Relaxed point defects in CdZn3S4 (Pmn21)

Each is one defect in a periodic cell, named by the atoms that it adds and removes. Nearby atoms may have rearranged, and its site needn't be the most stable one. Unless it was free, the lattice is the bulk crystal's, which may come from another functional.

Cd in place of one S atom (Cd9S31Zn24, charge -1, atomic moments summing to 0.5 μB), relaxed in r2SCAN+rVV10:
64
Lattice="7.7515 6.7073 -6.3535 7.7515 -6.7073 -6.3535 -7.7515 6.7073 -6.3535" pbc="T T T"
S 7.723 5.418 -16.527
Zn 9.745 4.361 -15.954
Cd 4.033 7.909 -15.939
Zn 5.749 4.416 -15.833
S 2.07 4.524 -13.704
S 9.826 4.415 -13.6
S 2.04 11.124 -13.552
S 7.726 1.347 -13.503
S 5.684 4.397 -13.517
S 3.888 1.048 -13.431
S 3.88 7.816 -13.397
S 11.65 1.121 -13.302
Zn 1.955 2.303 -12.981
Zn 9.705 2.276 -12.686
Cd 0.054 5.608 -12.651
Zn 3.866 5.585 -12.709
Zn 1.943 8.955 -12.733
Cd 0.015 12.381 -12.694
Zn 5.732 2.238 -12.63
Cd 7.76 5.519 -12.647
Cd 1.252 2.54 -10.611
S 3.921 -1.334 -10.415
S 11.671 -1.198 -10.384
S 9.569 2.247 -10.363
S -1.553 2.264 -10.384
S 3.91 5.516 -10.38
S 1.853 8.92 -10.402
S -1.9 9.022 -10.386
S 5.664 2.185 -10.304
S 7.725 -1.033 -10.213
S 7.736 5.54 -10.146
S -0.058 5.809 -10.134
Zn 9.687 -2.154 -9.642
Zn -1.868 4.418 -9.594
Zn 5.853 -2.24 -9.53
Cd 3.352 1.04 -9.49
Zn 7.637 1.196 -9.535
Zn 5.766 4.377 -9.541
Zn 9.68 4.402 -9.521
Zn 1.927 4.664 -9.481
Cd 3.936 7.852 -9.47
Zn -0.061 8.002 -9.475
Zn 0.794 0.544 -9.065
S 7.701 -5.451 -7.35
S -2.028 4.417 -7.261
S 5.75 -2.272 -7.206
S 7.745 1.284 -7.207
S 5.731 4.435 -7.212
S 2.062 4.468 -7.147
S -0.008 1.229 -7.024
S 3.914 1.095 -6.93
Zn 3.901 -1.152 -6.364
Zn -1.986 2.285 -6.372
Zn 5.824 2.28 -6.357
Zn -3.859 5.535 -6.367
Cd -0.017 5.649 -6.384
Zn 5.86 -4.423 -6.327
Zn 1.979 2.265 -6.33
Zn 3.916 5.573 -6.342
S -1.821 2.326 -4.062
S 3.874 -1.372 -4.045
S 1.843 2.326 -4.009
Zn -0.02 1.118 -3.291
Cd 3.865 1.013 -3.243

Cd in place of one S atom (Cd9S31Zn24, charge -3, atomic moments summing to 0.5 μB), loosely relaxed in r2SCAN+rVV10:
64
Lattice="7.7515 6.7073 -6.3535 7.7515 -6.7073 -6.3535 -7.7515 6.7073 -6.3535" pbc="T T T"
S 7.749 5.718 -16.482
Zn 5.747 4.632 -15.885
Zn 9.752 4.633 -15.886
Cd 3.838 7.854 -15.819
S 2.01 4.408 -13.671
S 5.684 4.492 -13.574
S 9.816 4.491 -13.574
S 2.019 11.179 -13.569
S 3.961 1.068 -13.439
S 11.537 1.069 -13.439
S 7.749 1.564 -13.395
S 3.831 7.794 -13.32
Zn 1.996 2.247 -12.865
Zn 1.873 8.986 -12.77
Zn 3.792 5.544 -12.747
Cd 7.75 5.658 -12.715
Cd -0.003 12.366 -12.655
Zn 5.734 2.352 -12.615
Zn 9.764 2.352 -12.613
Cd -0.001 5.424 -12.38
S -1.884 2.181 -10.501
S 1.881 2.179 -10.499
S 3.996 5.33 -10.465
S -1.908 9.292 -10.484
S 1.904 9.293 -10.484
S 3.957 -1.183 -10.38
S 11.543 -1.182 -10.38
S 7.75 -1.123 -10.378
S 5.948 2.323 -10.311
S 9.55 2.323 -10.309
S 7.749 5.702 -10.197
Cd -0.002 5.849 -9.775
Zn 5.869 -2.365 -9.657
Zn 9.632 -2.366 -9.658
Zn -2.03 4.316 -9.615
Zn 2.026 4.316 -9.617
Cd 3.911 1.145 -9.464
Zn 7.749 1.054 -9.547
Zn -0.002 1.254 -9.524
Zn 5.897 4.514 -9.526
Zn 9.601 4.515 -9.526
Zn -0.002 8.401 -9.465
Cd -2.505 7.082 -9.274
Cd 2.5 7.082 -9.272
S 5.738 -2.3 -7.316
S 7.75 -5.427 -7.24
S 7.75 1.167 -7.222
S -0.002 1.334 -7.191
S -2.121 4.281 -7.173
S 2.117 4.281 -7.173
S 5.729 4.47 -7.215
S 3.918 1.086 -6.966
Cd -0.002 5.683 -6.679
Zn 5.752 -4.462 -6.512
Zn 3.956 -1.165 -6.393
Zn 5.876 2.278 -6.416
Zn -3.857 5.564 -6.339
Zn 3.854 5.564 -6.34
Zn -1.975 2.205 -6.174
Zn 1.971 2.205 -6.175
S 3.751 -1.379 -4.112
S -2.012 2.144 -3.91
S 2.008 2.143 -3.911
Zn -0.002 1.296 -3.25

Zn in place of one S atom (Cd8S31Zn25, charge +4), relaxed in r2SCAN+rVV10:
64
Lattice="7.7515 6.7073 -6.3535 7.7515 -6.7073 -6.3535 -7.7515 6.7073 -6.3535" pbc="T T T"
S 7.798 5.531 -16.528
Zn 5.838 4.396 -15.865
Zn 9.729 4.394 -15.823
S 7.742 1.223 -13.584
S 5.733 4.429 -13.558
S 2.007 4.446 -13.501
S 9.84 4.42 -13.532
S 2.09 11.167 -13.545
S 11.479 0.977 -13.393
S 3.932 1.043 -13.301
Zn 2.041 2.198 -13.313
S 3.899 7.781 -13.34
Zn 5.838 2.283 -12.757
Zn 9.644 2.271 -12.743
Zn 3.923 5.548 -12.705
Zn 2.028 9.032 -12.704
Cd 0.017 12.255 -12.696
Cd 7.784 5.546 -12.602
Zn -0.369 3.631 -11.761
S -1.705 2.267 -10.4
S 5.923 2.346 -10.436
S 9.636 2.338 -10.432
S 3.894 5.355 -10.392
S -1.835 8.965 -10.385
S 1.877 8.969 -10.397
S 3.908 -1.338 -10.33
S 11.666 -1.286 -10.334
S 0.009 5.463 -10.322
S 7.768 -1.034 -10.066
S 7.772 5.622 -10.092
Zn 9.703 -2.238 -9.552
Zn 7.792 1.266 -9.613
Cd 3.908 7.757 -9.569
Zn 5.887 -2.303 -9.539
Cd 11.519 1.051 -9.489
Zn 5.852 4.459 -9.475
Zn 9.696 4.458 -9.497
Cd -3.836 7.747 -9.515
Zn 0.021 8.014 -9.513
Cd 4.301 0.875 -9.355
Zn -1.989 4.455 -9.364
Zn -0.356 0.806 -9.26
Zn 1.988 4.9 -9.324
S 7.762 1.582 -7.293
S 2.012 4.371 -7.15
S 5.68 4.461 -7.183
S 7.723 -5.422 -7.118
S 5.794 -2.343 -7.107
S 0.007 1.238 -7.107
S -2.001 4.394 -7.11
S 3.903 1.047 -6.931
Cd 7.822 -0.705 -6.667
Zn 5.581 -4.658 -6.484
Zn 3.892 -1.195 -6.264
Zn -1.943 2.232 -6.295
Zn 1.971 2.202 -6.319
Zn 5.768 2.333 -6.326
Zn -3.849 5.511 -6.3
Zn 3.848 5.49 -6.286
Cd 0.008 5.616 -6.238
S 3.912 -1.324 -3.974
S -1.804 2.263 -3.982
S 1.867 2.287 -3.979
Zn 0.025 1.142 -3.174

Zn in place of one S atom (Cd8S31Zn25, charge -2), relaxed in r2SCAN+rVV10:
64
Lattice="7.7515 6.7073 -6.3535 7.7515 -6.7073 -6.3535 -7.7515 6.7073 -6.3535" pbc="T T T"
S 7.72 5.525 -16.495
Zn 9.708 4.417 -15.958
Cd 4.052 7.93 -15.915
Zn 5.769 4.465 -15.833
S 2.083 4.424 -13.685
S 9.837 4.409 -13.608
S 2.039 11.116 -13.562
S 3.998 0.975 -13.529
S 7.751 1.363 -13.507
S 5.684 4.395 -13.513
S 3.878 7.797 -13.37
S 11.684 1.137 -13.291
Zn 2.059 2.093 -12.808
Zn 9.729 2.279 -12.678
Zn 3.83 5.543 -12.676
Cd 7.773 5.54 -12.705
Zn 1.936 8.949 -12.73
Cd 0.006 12.353 -12.666
Zn 5.747 2.234 -12.619
Cd 0.124 5.555 -12.613
Zn 1.558 2.693 -10.678
S 3.927 -1.36 -10.423
S 11.672 -1.172 -10.365
S -1.493 2.232 -10.362
S 9.573 2.233 -10.353
S 1.84 8.961 -10.395
S -1.908 9.089 -10.434
S 5.648 2.179 -10.305
S 3.843 5.496 -10.347
S 7.727 -1.04 -10.181
S 7.728 5.535 -10.185
S -0.116 5.87 -10.113
Zn 9.702 -2.167 -9.603
Cd 3.148 0.969 -9.58
Zn -1.838 4.408 -9.584
Zn 5.732 4.388 -9.577
Zn 5.855 -2.245 -9.498
Zn 7.612 1.201 -9.53
Zn 9.661 4.403 -9.535
Cd 3.914 7.827 -9.477
Zn -0.094 8.054 -9.485
Zn 1.755 4.533 -9.374
Zn 0.512 0.972 -9.285
S 7.745 -5.49 -7.347
S -2.013 4.375 -7.252
S 5.774 -2.283 -7.175
S 7.747 1.25 -7.198
S 5.726 4.431 -7.234
S 2.053 4.514 -7.055
S 3.89 1.081 -6.996
S -0.011 1.243 -7.037
Zn 3.908 -1.15 -6.378
Zn 5.801 2.262 -6.408
Zn -3.839 5.51 -6.38
Cd -0.049 5.675 -6.351
Zn 5.933 -4.453 -6.331
Zn -1.971 2.254 -6.333
Zn 1.977 2.28 -6.349
Zn 3.94 5.593 -6.323
S 3.882 -1.414 -4.059
S -1.82 2.318 -4.028
S 1.845 2.311 -4.023
Cd 3.893 1.001 -3.322
Zn -0.01 1.101 -3.277

Zn in place of one S atom (Cd8S31Zn25, charge -4), loosely relaxed in r2SCAN+rVV10:
64
Lattice="7.7515 6.7073 -6.3535 7.7515 -6.7073 -6.3535 -7.7515 6.7073 -6.3535" pbc="T T T"
S 7.751 5.627 -16.622
Zn 5.856 4.486 -15.845
Zn 9.646 4.486 -15.845
Cd 3.978 7.883 -15.829
S 2.019 4.514 -13.597
S 7.752 1.074 -13.458
S 5.807 4.436 -13.544
S 9.695 4.435 -13.544
S 2.021 11.146 -13.547
S 3.9 1.168 -13.33
S 11.602 1.167 -13.33
S 3.677 7.746 -13.328
Zn 1.974 2.346 -12.831
Zn 5.926 2.274 -12.757
Zn 9.576 2.274 -12.755
Zn 3.941 5.513 -12.752
Zn 1.868 9.001 -12.685
Cd 0 5.686 -12.648
Cd 7.752 6.266 -12.633
S -1.858 2.36 -10.554
S 1.862 2.36 -10.556
S 3.834 -1.22 -10.361
S 11.668 -1.22 -10.36
S 5.898 2.284 -10.391
S 9.607 2.282 -10.389
S 3.9 5.42 -10.424
S -1.792 9.016 -10.363
S 1.79 9.015 -10.362
S 7.75 -1.131 -10.322
S 0.001 5.641 -10.146
S 7.751 5.604 -10.048
Zn 5.815 -2.198 -9.559
Zn 9.686 -2.198 -9.561
Zn 7.752 1.11 -9.643
Zn 0.005 1.198 -9.591
Cd 3.778 1.175 -9.479
Zn -1.95 4.437 -9.501
Zn 1.948 4.434 -9.496
Zn 5.827 4.442 -9.523
Zn 9.676 4.442 -9.524
Cd -3.792 7.749 -9.481
Cd 3.79 7.749 -9.48
Zn -0.001 7.869 -9.378
Zn -0.003 1.744 -7.413
S 7.752 1.3 -7.285
S -2.297 4.465 -7.27
S 2.295 4.457 -7.263
S 7.751 -5.375 -7.223
S 5.731 -2.194 -7.241
S 5.728 4.438 -7.193
S 4.073 1.04 -6.977
Zn 5.776 -4.361 -6.474
Zn 3.809 -1.193 -6.399
Cd 7.75 5.657 -6.415
Zn -1.97 1.85 -6.252
Zn 1.968 1.855 -6.256
Zn 5.883 2.293 -6.333
Zn -3.925 5.658 -6.341
Zn 3.923 5.657 -6.341
Cd -0.005 4.015 -6.176
S 3.849 -1.285 -4.072
S -1.939 2.296 -3.876
S 1.938 2.296 -3.879
Zn 0 1.186 -3.213

Zn in place of one S atom (Cd8S31Zn25, charge +3, atomic moments summing to 0.5 μB), relaxed in r2SCAN+rVV10:
64
Lattice="7.7515 6.7073 -6.3535 7.7515 -6.7073 -6.3535 -7.7515 6.7073 -6.3535" pbc="T T T"
S 7.762 5.542 -16.564
Zn 5.816 4.385 -15.887
Zn 9.691 4.399 -15.846
S 7.755 1.246 -13.579
S 5.722 4.424 -13.574
S 9.784 4.416 -13.551
S 2.03 4.473 -13.567
S 2.052 11.123 -13.564
S 11.595 1.047 -13.352
S 3.895 7.798 -13.353
S 3.892 1.075 -13.293
Zn 2.001 2.266 -13.043
Zn 5.835 2.274 -12.752
Zn 9.688 2.255 -12.743
Zn 3.907 5.562 -12.735
Zn 1.969 8.98 -12.712
Cd 7.755 5.571 -12.625
Zn 0.433 3.184 -11.019
S 3.849 -1.313 -10.381
S 11.654 -1.282 -10.361
S -1.709 2.319 -10.42
S 5.94 2.338 -10.426
S 9.612 2.318 -10.422
S 3.91 5.407 -10.41
S -1.838 8.946 -10.389
S 1.862 8.966 -10.395
S -0.001 5.528 -10.252
S 7.736 -1.053 -10.124
S 7.759 5.639 -10.117
Zn 9.673 -2.236 -9.581
Zn 7.785 1.21 -9.561
Zn 5.821 -2.273 -9.536
Cd 11.531 1.056 -9.499
Zn 5.848 4.463 -9.494
Zn 9.679 4.453 -9.519
Cd -3.881 7.784 -9.5
Cd 3.912 7.802 -9.525
Zn 0.019 7.949 -9.519
Cd 4.24 0.902 -9.404
Zn -2.015 4.492 -9.435
Zn -0.357 0.822 -9.29
Zn 2.022 4.868 -9.35
S 7.743 -5.422 -7.175
S 5.694 -2.291 -7.199
S 7.756 1.377 -7.239
S -2.036 4.423 -7.164
S 2.027 4.415 -7.159
S 5.69 4.417 -7.198
S -0.003 1.268 -7.137
S 3.877 1.071 -6.972
Zn 5.723 -4.473 -6.468
Cd 7.705 -0.965 -6.511
Zn 1.969 2.24 -6.353
Cd 7.755 5.58 -6.391
Zn 3.852 -1.18 -6.329
Zn -1.962 2.269 -6.324
Zn 5.802 2.276 -6.348
Zn -3.895 5.527 -6.345
Zn 3.89 5.536 -6.317
Cd -0.018 5.626 -6.279
S 3.87 -1.285 -4.014
S -1.819 2.292 -4.019
S 1.851 2.302 -4.031
Zn 0.016 1.174 -3.199

Zn in place of one S atom (Cd8S31Zn25, charge -1, atomic moments summing to 0.6 μB), relaxed in r2SCAN+rVV10:
64
Lattice="7.7515 6.7073 -6.3535 7.7515 -6.7073 -6.3535 -7.7515 6.7073 -6.3535" pbc="T T T"
S 7.721 5.454 -16.51
Zn 9.722 4.379 -15.938
Cd 4.062 7.905 -15.938
Zn 5.755 4.409 -15.844
S 2.071 4.535 -13.712
S 9.827 4.403 -13.591
S 2.046 11.118 -13.556
S 7.73 1.343 -13.505
S 5.696 4.388 -13.524
S 3.87 1.058 -13.409
S 3.891 7.815 -13.395
S 11.669 1.12 -13.283
Zn 1.944 2.339 -12.911
Zn 9.71 2.269 -12.677
Cd 7.768 5.537 -12.679
Cd 0.058 5.606 -12.656
Zn 3.877 5.579 -12.716
Zn 1.947 8.95 -12.732
Cd 0.01 12.34 -12.683
Zn 5.734 2.234 -12.614
Zn 1.467 2.602 -10.64
S 3.904 -1.316 -10.387
S 11.672 -1.2 -10.398
S -1.459 2.232 -10.355
S 9.585 2.235 -10.351
S 3.915 5.523 -10.385
S 1.848 8.933 -10.397
S -1.899 9.01 -10.402
S 5.642 2.173 -10.296
S 7.723 -1.039 -10.211
S 7.743 5.548 -10.161
S -0.051 5.789 -10.137
Zn 9.689 -2.161 -9.645
Zn -1.836 4.398 -9.557
Zn 5.773 4.368 -9.561
Zn 5.845 -2.233 -9.511
Cd 3.197 1.005 -9.466
Zn 7.625 1.198 -9.541
Zn 9.683 4.402 -9.527
Zn 1.923 4.63 -9.532
Cd 3.927 7.856 -9.458
Zn -0.06 7.99 -9.478
Zn 0.498 0.826 -9.274
S 7.744 -5.472 -7.317
S 5.755 -2.294 -7.182
S 7.745 1.281 -7.209
S -2.034 4.416 -7.232
S 5.725 4.423 -7.225
S 2.057 4.452 -7.184
S -0.013 1.237 -7.053
S 3.89 1.068 -6.951
Zn 5.804 2.263 -6.38
Cd -0.006 5.644 -6.382
Zn 3.907 5.561 -6.359
Zn 5.907 -4.452 -6.316
Zn 3.901 -1.171 -6.349
Zn -1.97 2.276 -6.348
Zn 1.969 2.26 -6.339
Zn -3.869 5.546 -6.347
S 3.906 -1.392 -4.028
S -1.819 2.328 -4.038
S 1.846 2.317 -4.017
Zn -0.01 1.12 -3.265
Cd 3.867 1.006 -3.224

Zn in place of one S atom (Cd8S31Zn25, charge -3, atomic moments summing to 0.6 μB), relaxed in r2SCAN+rVV10:
64
Lattice="7.7515 6.7073 -6.3535 7.7515 -6.7073 -6.3535 -7.7515 6.7073 -6.3535" pbc="T T T"
S 7.748 5.6 -16.612
Zn 5.837 4.454 -15.901
Cd 3.977 7.882 -15.858
Zn 9.641 4.463 -15.826
S 5.674 4.333 -13.598
S 1.97 4.468 -13.59
S 1.997 11.128 -13.559
S 7.774 1.067 -13.464
S 9.608 4.501 -13.516
S 3.908 1.093 -13.333
S 11.637 1.232 -13.295
S 3.701 7.73 -13.345
Zn 1.988 2.297 -12.81
Zn 3.863 5.496 -12.757
Cd 7.398 6.112 -12.78
Zn 5.926 2.196 -12.74
Zn 9.571 2.312 -12.749
Zn 1.876 8.981 -12.69
Cd -0.036 5.667 -12.639
S -1.747 2.285 -10.454
S 1.887 2.343 -10.525
S 3.834 -1.253 -10.351
S 11.652 -1.226 -10.365
S 5.93 2.299 -10.391
S 9.617 2.287 -10.389
S 3.907 5.432 -10.431
S -1.783 8.989 -10.387
S 1.811 9.002 -10.361
S 7.736 -1.138 -10.289
S 7.772 5.634 -10.161
S -0.001 5.624 -10.134
Zn 9.678 -2.225 -9.554
Zn 7.771 1.113 -9.637
Zn 5.861 4.476 -9.553
Zn 5.804 -2.208 -9.507
Cd 3.837 1.147 -9.516
Zn -1.937 4.402 -9.513
Zn 1.964 4.437 -9.533
Zn 9.665 4.452 -9.539
Cd -3.801 7.755 -9.491
Zn 0.145 1.112 -9.445
Cd 3.807 7.751 -9.445
Zn 0.013 7.862 -9.388
S 7.767 -5.376 -7.259
S 7.752 1.278 -7.279
S -2.315 4.323 -7.262
S 2.269 4.64 -7.273
S 5.668 -2.188 -7.193
Zn 0.096 1.706 -7.228
S 5.731 4.445 -7.219
S 4.01 1.09 -6.994
Zn 5.839 -4.351 -6.391
Zn 3.741 -1.154 -6.371
Zn 5.88 2.286 -6.358
Zn 2.157 2.395 -6.413
Cd 7.75 5.675 -6.405
Zn -3.929 5.583 -6.333
Zn 3.991 5.722 -6.325
Zn -2.005 1.892 -6.226
Cd -0.039 4.117 -6.154
S 3.868 -1.301 -4.051
S 1.963 2.303 -3.979
S -1.932 2.302 -3.872
Zn 0.026 1.197 -3.262
